Relaxed structures: Pm-3m SrHg(100) on P213 CoSi(100)

5 cells of SrHg(100) on 4 of CoSi(100), with [02-1] along [010]; the film is strained by −0.9% and −0.9% in the plane and +0.8% along its normal. The learned potential PET-MAD placed the film on the substrate, for up to three pairs of terminations. DFT then relaxed up to 6 Å on each side of the interface, with the rest of the substrate held and the rest of the film rigid, and the same atoms of each slab alone.

The strained slab of Pm-3m SrHg(100) alone (15 Hg and 15 Sr atoms), relaxed in r2SCAN+rVV10:
30
Lattice="8.7518 0 0 0 8.7518 0 0 0 23.04" pbc="T T F"
Sr 1.511 1.456 6.638
Sr 5.012 3.207 6.638
Sr 8.513 4.957 6.638
Sr 3.262 6.707 6.638
Sr 6.762 8.458 6.638
Hg 4.137 0.582 8.486
Hg 7.637 2.332 8.486
Hg 2.386 4.082 8.486
Hg 5.887 5.833 8.486
Hg 0.636 7.583 8.486
Sr 1.511 1.457 10.51
Sr 5.012 3.207 10.51
Sr 8.513 4.957 10.51
Sr 3.262 6.708 10.51
Sr 6.762 8.458 10.51
Hg 4.136 0.582 12.537
Hg 7.637 2.333 12.537
Hg 2.386 4.083 12.537
Hg 5.886 5.833 12.537
Hg 0.635 7.584 12.537
Sr 1.51 1.452 14.494
Sr 5.011 3.202 14.494
Sr 8.511 4.952 14.494
Sr 3.26 6.703 14.494
Sr 6.761 8.453 14.494
Hg 4.132 0.573 16.397
Hg 7.632 2.323 16.397
Hg 2.381 4.074 16.397
Hg 5.882 5.824 16.397
Hg 0.631 7.574 16.397

The interface (48 Co, 15 Hg, 48 Si and 15 Sr atoms), relaxed in r2SCAN+rVV10:
126
Lattice="8.7518 0 0 0 8.7518 0 0 0 38.4" pbc="T T F"
Si 2.671 2.561 7.629
Si 7.047 2.561 7.629
Si 2.671 6.937 7.629
Si 7.047 6.937 7.629
Co 0.473 1.757 7.695
Co 4.849 1.757 7.695
Co 0.473 6.132 7.695
Co 4.849 6.132 7.695
Si 0.418 3.941 8.271
Si 4.794 3.941 8.271
Si 0.418 8.317 8.271
Si 4.794 8.317 8.271
Co 2.644 0.418 8.504
Co 7.02 0.418 8.504
Co 2.644 4.793 8.504
Co 7.02 4.793 8.504
Si 3.968 1.772 9.771
Si 8.344 1.772 9.771
Co 1.739 2.651 9.784
Co 6.115 2.651 9.784
Si 3.968 6.148 9.771
Si 8.344 6.148 9.771
Co 1.739 7.027 9.784
Co 6.115 7.027 9.784
Si 1.769 0.405 10.585
Si 6.145 0.405 10.585
Si 1.769 4.781 10.585
Si 6.145 4.781 10.585
Co 3.916 3.902 10.665
Co 8.292 3.902 10.665
Co 3.916 8.278 10.665
Co 8.292 8.278 10.665
Co 0.455 1.722 11.917
Co 4.831 1.722 11.917
Co 0.455 6.098 11.917
Co 4.831 6.098 11.917
Si 2.596 2.591 11.958
Si 6.972 2.591 11.958
Si 2.596 6.967 11.958
Si 6.972 6.967 11.958
Co 2.644 0.456 12.818
Co 7.019 0.456 12.818
Si 0.41 3.966 12.772
Si 4.786 3.966 12.772
Co 2.644 4.832 12.818
Co 7.019 4.832 12.818
Si 0.41 8.342 12.772
Si 4.786 8.342 12.772
Si 3.966 1.778 14.14
Si 8.342 1.778 14.14
Co 1.732 2.644 14.094
Co 6.108 2.644 14.094
Si 3.966 6.154 14.14
Si 8.342 6.154 14.14
Co 1.732 7.019 14.094
Co 6.108 7.019 14.094
Si 1.781 0.402 14.955
Si 6.155 0.406 14.956
Co 3.923 3.92 15.005
Co 8.293 3.917 14.993
Si 1.78 4.786 14.953
Si 6.153 4.781 14.954
Co 3.922 8.291 15.008
Co 8.299 8.293 15.006
Co 0.46 1.71 16.266
Co 4.839 1.721 16.276
Si 2.604 2.592 16.323
Si 6.983 2.601 16.338
Co 0.457 6.1 16.274
Co 4.844 6.098 16.276
Si 2.6 6.973 16.341
Si 6.985 6.975 16.333
Si 0.398 3.959 17.117
Co 2.64 0.454 17.181
Co 7.016 0.468 17.174
Si 4.77 3.969 17.166
Co 2.636 4.836 17.173
Co 7.003 4.84 17.181
Si 0.4 8.339 17.173
Si 4.774 8.348 17.17
Co 1.709 2.615 18.42
Co 6.098 2.644 18.445
Co 6.096 7.01 18.434
Co 1.721 7 18.459
Si 3.934 1.784 18.564
Si 8.35 1.764 18.621
Si 3.977 6.143 18.571
Si 8.325 6.163 18.626
Co 8.277 3.972 19.244
Si 1.724 0.422 19.326
Si 6.099 0.438 19.294
Co 3.886 3.936 19.336
Si 1.645 4.737 19.255
Si 6.065 4.824 19.341
Co 8.232 8.33 19.315
Co 3.882 8.323 19.352
Hg 2.848 6.069 21.086
Hg 4.378 1.784 21.226
Hg 7.123 2.904 21.216
Hg 5.658 7.279 21.223
Hg 0.39 0.056 21.679
Sr 1.585 2.932 21.919
Sr 8.405 5.868 22.014
Sr 4.93 4.519 22.954
Sr 3.157 8.173 23.242
Sr 6.633 0.771 23.36
Hg 7.767 3.726 24.823
Hg 2.082 5.203 24.783
Hg 0.569 0.143 25.022
Hg 3.953 2.01 25.034
Hg 5.809 6.975 25.11
Sr 6.671 0.987 27.001
Sr 1.42 2.737 27.001
Sr 4.92 4.488 27.001
Sr 8.421 6.238 27.001
Sr 3.17 7.989 27.001
Hg 0.542 0.114 29.04
Hg 4.042 1.864 29.04
Hg 7.543 3.615 29.04
Hg 2.292 5.365 29.04
Hg 5.793 7.116 29.04
Sr 6.67 0.985 30.919
Sr 1.418 2.736 30.919
Sr 4.919 4.486 30.919
Sr 8.42 6.236 30.919
Sr 3.169 7.987 30.919

The strained slab of Pm-3m SrHg(100) alone (15 Hg and 15 Sr atoms), relaxed in r2SCAN+rVV10:
30
Lattice="8.7518 0 0 0 8.7518 0 0 0 23.04" pbc="T T F"
Hg 0.552 0.143 6.577
Hg 4.053 1.894 6.577
Hg 7.553 3.644 6.577
Hg 2.302 5.395 6.577
Hg 5.803 7.145 6.577
Sr 6.679 1.019 8.44
Sr 1.428 2.77 8.44
Sr 4.928 4.52 8.44
Sr 8.429 6.27 8.44
Sr 3.178 8.021 8.44
Hg 0.553 0.144 10.482
Hg 4.054 1.895 10.482
Hg 7.554 3.645 10.482
Hg 2.303 5.395 10.482
Hg 5.804 7.146 10.482
Sr 6.68 1.02 12.481
Sr 1.429 2.77 12.481
Sr 4.929 4.52 12.481
Sr 8.43 6.271 12.481
Sr 3.179 8.021 12.481
Hg 0.551 0.147 14.52
Hg 4.052 1.897 14.52
Hg 7.552 3.647 14.52
Hg 2.301 5.398 14.52
Hg 5.802 7.148 14.52
Sr 6.679 1.018 16.399
Sr 1.428 2.768 16.399
Sr 4.928 4.518 16.399
Sr 8.429 6.269 16.399
Sr 3.178 8.019 16.399
